Relaxed crystal structures

LiGe3SbTe5 (R3m), relaxed in HSE06:
{"group": "R3m", "cell": {"a": 4.224, "c": 53.57}, "sites": [["Li", "3a", 0, 0, 0], ["Ge", "3a", 0, 0, 0.197], ["Ge", "3a", 0, 0, 0.3975], ["Ge", "3a", 0, 0, 0.797], ["Sb", "3a", 0, 0, 0.6021], ["Te", "3a", 0, 0, 0.103], ["Te", "3a", 0, 0, 0.3039], ["Te", "3a", 0, 0, 0.5027], ["Te", "3a", 0, 0, 0.7034], ["Te", "3a", 0, 0, 0.9021]]}

LiGe3SbTe5 (P1), relaxed in HSE06:
{"group": "P1", "cell": {"a": 6.033, "b": 7.739, "c": 7.31, "alpha": 81.38, "beta": 66.42, "gamma": 64.38}, "sites": [["Li", "1a", 0, 0, 0], ["Sb", "1a", 0.6107, 0.2062, 0.5905], ["Ge", "1a", 0.2013, 0.3866, 0.2096], ["Ge", "1a", 0.8043, 0.5997, 0.7991], ["Ge", "1a", 0.4134, 0.7898, 0.388], ["Te", "1a", 0.5091, -0.0565, 0.0126], ["Te", "1a", 0.1062, 0.1507, 0.6037], ["Te", "1a", 0.6873, 0.3608, 0.2027], ["Te", "1a", 0.2828, 0.5598, 0.8194], ["Te", "1a", 0.894, 0.7447, 0.4108]]}
